Relaxed structures: P42/mnm GeO2(101) on Cmcm InPO4(010)

3 cells of GeO2(101) on 2 of InPO4(010), with [10-1] along [100]; the film is strained by +2.8% and +1.4% in the plane and −1.2% along its normal. The learned potential PET-MAD placed the film on the substrate, for up to three pairs of terminations. DFT then relaxed up to 6 Å on each side of the interface, with the rest of the substrate held and the rest of the film rigid, and the same atoms of each slab alone.

The strained slab of P42/mnm GeO2(101) alone (48 Ge and 96 O atoms), relaxed in r2SCAN+rVV10:
144
Lattice="5.3292 0 0 0 13.5666 0 0 0 32" pbc="T T F"
O 3.543 3.6 6.79
O 0.88 4.413 6.788
O 3.542 8.124 6.784
O 0.877 8.938 6.782
O 3.542 12.644 6.785
O 0.879 13.459 6.785
Ge 2.37 0.111 7.663
Ge 5.035 3.383 7.667
Ge 2.37 4.633 7.666
Ge 5.033 7.908 7.66
Ge 2.367 9.156 7.661
Ge 5.034 12.428 7.664
O 3.436 1.362 8.345
O 0.778 2.134 8.344
O 3.439 5.883 8.345
O 0.774 6.661 8.342
O 3.435 10.405 8.344
O 0.777 11.181 8.342
O 4.758 3.872 9.387
O 2.098 4.142 9.387
O 4.761 8.396 9.382
O 2.094 8.669 9.383
O 4.76 12.917 9.385
O 2.096 13.188 9.384
Ge 3.538 0.664 10.069
Ge 0.873 2.831 10.069
Ge 3.539 5.188 10.07
Ge 0.873 7.354 10.067
Ge 3.538 9.708 10.068
Ge 0.873 11.874 10.068
O 5.054 1.522 10.796
O 2.388 1.972 10.794
O 5.053 6.047 10.797
O 2.388 6.495 10.795
O 5.053 10.566 10.795
O 2.388 11.017 10.795
O 0.963 3.742 11.717
O 3.625 4.277 11.716
O 0.964 8.265 11.715
O 3.625 8.8 11.717
O 0.963 12.786 11.716
O 3.626 13.32 11.716
Ge 5.133 0.617 12.44
Ge 2.468 2.878 12.439
Ge 5.133 5.139 12.44
Ge 2.468 7.4 12.439
Ge 5.133 9.661 12.44
Ge 2.468 11.922 12.439
O 1.335 1.469 13.155
O 3.996 2.026 13.153
O 1.335 5.992 13.155
O 3.996 6.548 13.153
O 1.335 10.514 13.155
O 3.996 11.07 13.153
O 2.535 3.728 14.101
O 5.197 4.284 14.1
O 2.535 8.25 14.101
O 5.197 8.806 14.1
O 2.535 12.772 14.101
O 5.197 13.328 14.1
Ge 1.399 0.617 14.817
Ge 4.062 2.878 14.816
Ge 1.399 5.139 14.817
Ge 4.062 7.4 14.816
Ge 1.399 9.661 14.817
Ge 4.062 11.922 14.816
O 2.93 1.469 15.532
O 0.262 2.026 15.53
O 2.93 5.992 15.532
O 0.262 6.548 15.53
O 2.93 10.514 15.532
O 0.262 11.07 15.53
O 4.13 3.728 16.479
O 1.463 4.284 16.477
O 4.13 8.25 16.479
O 1.463 8.806 16.477
O 4.13 12.772 16.479
O 1.463 13.328 16.477
Ge 2.994 0.617 17.195
Ge 0.328 2.878 17.193
Ge 2.994 5.139 17.195
Ge 0.328 7.4 17.193
Ge 2.994 9.661 17.195
Ge 0.328 11.922 17.193
O 4.525 1.469 17.909
O 1.857 2.026 17.907
O 4.525 5.992 17.909
O 1.857 6.548 17.907
O 4.525 10.514 17.909
O 1.857 11.07 17.907
O 0.396 3.728 18.856
O 3.058 4.284 18.855
O 0.396 8.25 18.856
O 3.058 8.806 18.855
O 0.396 12.772 18.856
O 3.058 13.328 18.855
Ge 4.588 0.617 19.572
Ge 1.923 2.878 19.57
Ge 4.588 5.139 19.572
Ge 1.923 7.4 19.57
Ge 4.588 9.661 19.572
Ge 1.923 11.922 19.57
O 0.764 1.477 20.296
O 3.436 2.02 20.29
O 0.764 5.999 20.296
O 3.436 6.542 20.29
O 0.764 10.521 20.296
O 3.436 11.064 20.29
O 1.995 3.768 21.223
O 4.649 4.235 21.211
O 1.995 8.29 21.223
O 4.649 8.757 21.211
O 1.995 12.812 21.223
O 4.649 13.279 21.211
Ge 0.844 0.556 21.941
Ge 3.51 2.92 21.941
Ge 0.844 5.078 21.941
Ge 3.51 7.443 21.941
Ge 0.844 9.6 21.941
Ge 3.51 11.965 21.941
O 2.29 1.605 22.628
O 4.955 1.877 22.618
O 2.29 6.127 22.628
O 4.955 6.399 22.618
O 2.29 10.649 22.628
O 4.955 10.922 22.618
O 3.605 3.606 23.667
O 0.923 4.397 23.674
O 3.605 8.128 23.667
O 0.923 8.92 23.674
O 3.605 12.65 23.667
O 0.923 13.442 23.674
Ge 2.001 1.113 24.345
Ge 4.669 2.348 24.346
Ge 2.001 5.636 24.345
Ge 4.669 6.87 24.346
Ge 2.001 10.158 24.345
Ge 4.669 11.392 24.346
O 3.499 1.317 25.217
O 0.834 2.141 25.222
O 3.499 5.839 25.217
O 0.834 6.663 25.222
O 3.499 10.361 25.217
O 0.834 11.185 25.222
